Relaxed structures from a DFT study of Hf(NH3)CpCl2 adsorbed on Hf/N-terminated HfN(100)

They can include metastable forms and reference structures, such as a clean host or a free molecule. Learned potentials proposed many of the starting structures, and made any amorphous part.

A slab (C5Cl2H8Hf41N41), relaxed in rev-vdW-DF2 with the first 40 atoms held:
97
Lattice="10.1277 0 0 0 10.1277 0 0 0 25" pbc="T T F"
N 0.01 0 6
Hf 5.074 0 6
N 3.048 1.013 6
Hf 8.112 1.013 6
Hf 1.023 2.026 6
N 6.087 2.026 6
Hf 4.061 3.038 6
N 9.125 3.038 6
N 2.035 4.051 6
Hf 7.099 4.051 6
Hf 0.01 5.064 6
N 5.074 5.064 6
Hf 3.048 6.077 6
N 8.112 6.077 6
N 1.023 7.089 6
Hf 6.087 7.089 6
N 4.061 8.102 6
Hf 9.125 8.102 6
Hf 2.035 9.115 6
N 7.099 9.115 6
Hf 0.01 0 8.265
N 5.074 0 8.265
Hf 3.048 1.013 8.265
N 8.112 1.013 8.265
N 1.023 2.026 8.265
Hf 6.087 2.026 8.265
N 4.061 3.038 8.265
Hf 9.125 3.038 8.265
Hf 2.035 4.051 8.265
N 7.099 4.051 8.265
N 0.01 5.064 8.265
Hf 5.074 5.064 8.265
N 3.048 6.077 8.265
Hf 8.112 6.077 8.265
Hf 1.023 7.089 8.265
N 6.087 7.089 8.265
Hf 4.061 8.102 8.265
N 9.125 8.102 8.265
N 2.035 9.115 8.265
Hf 7.099 9.115 8.265
Hf 5.078 0.007 10.527
Hf 8.097 1.035 10.516
Hf 1.012 2.038 10.508
Hf 4.089 3.043 10.513
Hf 10.109 5.06 10.538
Hf 3.058 6.07 10.524
Hf 6.085 7.061 10.514
Hf 9.12 8.086 10.516
Hf 2.036 9.113 10.519
N 3.043 1.025 10.553
N 6.091 2.027 10.596
N 9.12 3.038 10.563
N 2.04 4.048 10.555
Hf 7.103 4.053 10.618
N 5.076 5.061 10.598
N 8.103 6.074 10.562
N 1.023 7.087 10.556
N 4.069 8.097 10.56
N 7.098 9.114 10.563
N 0.001 10.125 10.556
Hf 3.029 0.997 12.691
N 4.036 3.029 12.747
Hf 2.02 4.05 12.692
Hf 1.029 7.092 12.705
Hf 4.047 8.116 12.705
Hf 7.093 9.106 12.699
Hf 0.008 10.124 12.696
N 8.098 0.987 12.758
N 1.042 2.014 12.786
Hf 6.066 2 12.843
Hf 9.166 3.022 12.806
N 0.04 5.073 12.847
Hf 5.048 5.066 12.844
N 3.042 6.077 12.847
Hf 8.143 6.115 12.805
N 6.06 7.098 12.756
N 9.133 8.126 12.796
N 7.105 4.053 12.911
N 2.026 9.115 12.851
N 5.064 10.118 12.853
H 4.761 1.872 14.935
H 3.925 4.365 14.946
Hf 7.186 4.073 15.233
Cl 9.137 2.356 15.317
C 5.411 2.668 15.342
C 4.924 4.118 15.349
Cl 7.696 6.621 15.319
C 6.056 2.467 16.65
C 5.322 4.654 16.662
H 9.588 4.866 16.659
H 6.521 1.537 16.971
H 5.133 5.672 16.997
N 8.697 4.581 17.08
C 5.924 3.635 17.422
H 8.898 3.773 17.675
H 8.381 5.361 17.662
H 6.34 3.769 18.421

A slab (C5Cl2H8Hf41N41), relaxed in rev-vdW-DF2 with the first 40 atoms held:
97
Lattice="10.1277 0 0 0 10.1277 0 0 0 25" pbc="T T F"
N 0.01 0 6
Hf 5.074 0 6
N 3.048 1.013 6
Hf 8.112 1.013 6
Hf 1.023 2.026 6
N 6.087 2.026 6
Hf 4.061 3.038 6
N 9.125 3.038 6
N 2.035 4.051 6
Hf 7.099 4.051 6
Hf 0.01 5.064 6
N 5.074 5.064 6
Hf 3.048 6.077 6
N 8.112 6.077 6
N 1.023 7.089 6
Hf 6.087 7.089 6
N 4.061 8.102 6
Hf 9.125 8.102 6
Hf 2.035 9.115 6
N 7.099 9.115 6
Hf 0.01 0 8.265
N 5.074 0 8.265
Hf 3.048 1.013 8.265
N 8.112 1.013 8.265
N 1.023 2.026 8.265
Hf 6.087 2.026 8.265
N 4.061 3.038 8.265
Hf 9.125 3.038 8.265
Hf 2.035 4.051 8.265
N 7.099 4.051 8.265
N 0.01 5.064 8.265
Hf 5.074 5.064 8.265
N 3.048 6.077 8.265
Hf 8.112 6.077 8.265
Hf 1.023 7.089 8.265
N 6.087 7.089 8.265
Hf 4.061 8.102 8.265
N 9.125 8.102 8.265
N 2.035 9.115 8.265
Hf 7.099 9.115 8.265
Hf 5.062 0.004 10.515
Hf 8.144 1.014 10.524
Hf 4.04 3.029 10.519
Hf 7.115 4.04 10.506
Hf 0.012 5.029 10.515
Hf 3.042 6.062 10.5
Hf 6.089 7.087 10.52
Hf 9.135 8.112 10.52
Hf 2.026 9.141 10.531
N 7.098 9.123 10.549
N 3.038 1.019 10.588
Hf 1.018 2.017 10.649
N 6.093 2.022 10.563
N 9.122 3.032 10.585
N 2.034 4.047 10.56
N 5.076 5.054 10.555
N 8.124 6.073 10.566
N 1.022 7.085 10.563
N 4.054 8.096 10.55
N 0.017 10.125 10.58
Hf 6.097 2.025 12.692
Hf 5.084 5.069 12.692
Hf 8.097 6.08 12.708
Hf 1.027 7.067 12.693
Hf 4.069 8.088 12.689
Hf 7.073 9.086 12.685
Hf 3.083 1.009 12.828
N 8.093 0.997 12.791
N 4.116 3.049 12.792
Hf 9.12 3.044 12.848
N 7.09 4.048 12.799
Hf 2.065 4.072 12.808
N 0.003 5.074 12.791
N 3.066 6.099 12.768
N 6.081 7.078 12.847
N 9.116 8.069 12.799
N 2.049 9.072 12.823
N 5.087 10.117 12.82
N 1.004 2.035 12.869
Hf 10.119 10.08 12.863
H 4.14 0.366 15.019
Hf 1.317 2.011 15.114
H 8.906 8.763 15.057
N 9.293 9.72 15.132
H 8.509 0.25 15.247
Cl 2.068 4.394 15.349
Cl 9.055 2.899 15.457
C 3.304 0.707 15.643
H 1.911 9.077 15.596
H 9.835 9.762 15.999
C 2.18 10.031 16.045
C 3.354 1.825 16.534
H 4.082 2.631 16.487
C 1.533 0.563 17.13
C 2.265 1.746 17.433
H 0.675 0.204 17.697
H 2.018 2.469 18.206

A slab (C5Cl2H8Hf41N41), relaxed in rev-vdW-DF2 with the first 40 atoms held:
97
Lattice="10.1277 0 0 0 10.1277 0 0 0 25" pbc="T T F"
N 0.01 0 6
Hf 5.074 0 6
N 3.048 1.013 6
Hf 8.112 1.013 6
Hf 1.023 2.026 6
N 6.087 2.026 6
Hf 4.061 3.038 6
N 9.125 3.038 6
N 2.035 4.051 6
Hf 7.099 4.051 6
Hf 0.01 5.064 6
N 5.074 5.064 6
Hf 3.048 6.077 6
N 8.112 6.077 6
N 1.023 7.089 6
Hf 6.087 7.089 6
N 4.061 8.102 6
Hf 9.125 8.102 6
Hf 2.035 9.115 6
N 7.099 9.115 6
Hf 0.01 0 8.265
N 5.074 0 8.265
Hf 3.048 1.013 8.265
N 8.112 1.013 8.265
N 1.023 2.026 8.265
Hf 6.087 2.026 8.265
N 4.061 3.038 8.265
Hf 9.125 3.038 8.265
Hf 2.035 4.051 8.265
N 7.099 4.051 8.265
N 0.01 5.064 8.265
Hf 5.074 5.064 8.265
N 3.048 6.077 8.265
Hf 8.112 6.077 8.265
Hf 1.023 7.089 8.265
N 6.087 7.089 8.265
Hf 4.061 8.102 8.265
N 9.125 8.102 8.265
N 2.035 9.115 8.265
Hf 7.099 9.115 8.265
Hf 8.089 1.004 10.513
Hf 1.033 2.018 10.511
Hf 4.062 3.016 10.512
Hf 7.099 4.051 10.509
Hf 0.009 5.062 10.522
Hf 3.055 6.086 10.517
Hf 6.086 7.112 10.527
Hf 9.11 8.105 10.511
Hf 2.059 9.123 10.528
N 0.012 0.001 10.561
N 3.047 1.01 10.57
N 6.083 2.022 10.589
N 9.124 3.025 10.565
N 2.041 4.055 10.557
N 5.072 5.059 10.56
N 8.109 6.083 10.552
N 1.017 7.092 10.553
N 4.067 8.106 10.572
N 7.099 9.119 10.573
Hf 5.071 10.125 10.65
Hf 0.006 0.002 12.694
Hf 9.131 3.054 12.71
Hf 2.03 4.051 12.699
Hf 5.087 5.06 12.7
Hf 8.117 6.062 12.7
Hf 1.009 7.082 12.691
Hf 3.026 1.036 12.833
N 8.136 1.029 12.77
N 1 2.038 12.788
Hf 6.104 2.061 12.777
N 4.061 3.064 12.768
N 7.103 4.058 12.845
N 3.041 6.061 12.808
N 6.096 7.063 12.825
Hf 4.048 8.074 12.788
N 9.146 8.095 12.789
N 2.003 9.106 12.824
Hf 7.13 9.108 12.832
N 5.081 0.011 12.899
N 0.012 5.066 12.853
H 3.581 6.993 14.801
Hf 5.002 10.02 15.194
Cl 3.012 1.566 15.365
Cl 7.528 9.405 15.372
C 3.924 7.78 15.491
H 2.075 9.002 15.808
H 5.999 7.104 15.98
C 3.073 8.727 16.137
C 5.142 7.725 16.23
H 6.898 1.8 16.279
H 5.424 2.553 16.263
N 5.9 1.67 16.48
C 3.771 9.262 17.249
C 5.053 8.642 17.305
H 5.807 1.511 17.493
H 3.391 10.024 17.925
H 5.837 8.84 18.032

A slab (C5Cl2H8Hf41N41), relaxed in rev-vdW-DF2 with the first 40 atoms held:
97
Lattice="10.1277 0 0 0 10.1277 0 0 0 25" pbc="T T F"
N 0.01 0 6
Hf 5.074 0 6
N 3.048 1.013 6
Hf 8.112 1.013 6
Hf 1.023 2.026 6
N 6.087 2.026 6
Hf 4.061 3.038 6
N 9.125 3.038 6
N 2.035 4.051 6
Hf 7.099 4.051 6
Hf 0.01 5.064 6
N 5.074 5.064 6
Hf 3.048 6.077 6
N 8.112 6.077 6
N 1.023 7.089 6
Hf 6.087 7.089 6
N 4.061 8.102 6
Hf 9.125 8.102 6
Hf 2.035 9.115 6
N 7.099 9.115 6
Hf 0.01 0 8.265
N 5.074 0 8.265
Hf 3.048 1.013 8.265
N 8.112 1.013 8.265
N 1.023 2.026 8.265
Hf 6.087 2.026 8.265
N 4.061 3.038 8.265
Hf 9.125 3.038 8.265
Hf 2.035 4.051 8.265
N 7.099 4.051 8.265
N 0.01 5.064 8.265
Hf 5.074 5.064 8.265
N 3.048 6.077 8.265
Hf 8.112 6.077 8.265
Hf 1.023 7.089 8.265
N 6.087 7.089 8.265
Hf 4.061 8.102 8.265
N 9.125 8.102 8.265
N 2.035 9.115 8.265
Hf 7.099 9.115 8.265
Hf 5.065 0.01 10.513
Hf 8.135 1.026 10.523
Hf 4.043 3.035 10.528
Hf 7.109 4.049 10.519
Hf 0.009 5.047 10.522
Hf 3.049 6.078 10.519
Hf 6.081 7.092 10.524
Hf 9.13 8.121 10.499
Hf 2.032 9.147 10.513
N 0.011 0.001 10.57
N 3.054 1.016 10.568
Hf 1.024 2.022 10.64
N 6.087 2.028 10.563
N 9.134 3.035 10.582
N 2.025 4.049 10.567
N 5.079 5.059 10.557
N 8.114 6.087 10.551
N 1.021 7.098 10.557
N 4.051 8.113 10.553
N 7.101 9.126 10.558
Hf 6.089 2.027 12.698
Hf 5.085 5.095 12.705
Hf 8.107 6.098 12.689
Hf 1.026 7.106 12.69
Hf 4.071 8.095 12.699
Hf 7.091 9.114 12.697
Hf 3.072 0.99 12.828
N 8.086 1.02 12.817
N 4.075 3.056 12.832
Hf 9.107 3.066 12.824
Hf 2.035 4.104 12.751
N 7.084 4.072 12.813
N 10.117 5.117 12.792
N 9.12 8.096 12.78
N 2.041 9.104 12.779
N 5.094 10.126 12.794
Hf 10.118 10.119 12.829
N 1.058 2.019 12.879
N 3.048 6.089 12.868
N 6.092 7.102 12.855
H 3.689 3.487 14.938
H 8.113 3.651 14.911
Hf 0.971 2.276 15.158
Cl 3.155 0.814 15.42
Cl 0.031 9.963 15.354
C 8.983 3.401 15.539
H 0.094 5.281 15.457
N 2.928 3.683 15.611
H 2.815 4.702 15.664
C 10.012 4.332 15.943
H 8.322 1.484 16.483
C 8.983 2.344 16.503
H 3.27 3.363 16.527
C 0.503 3.811 17.112
C 10.011 2.578 17.446
H 1.307 4.284 17.672
H 0.143 1.933 18.282
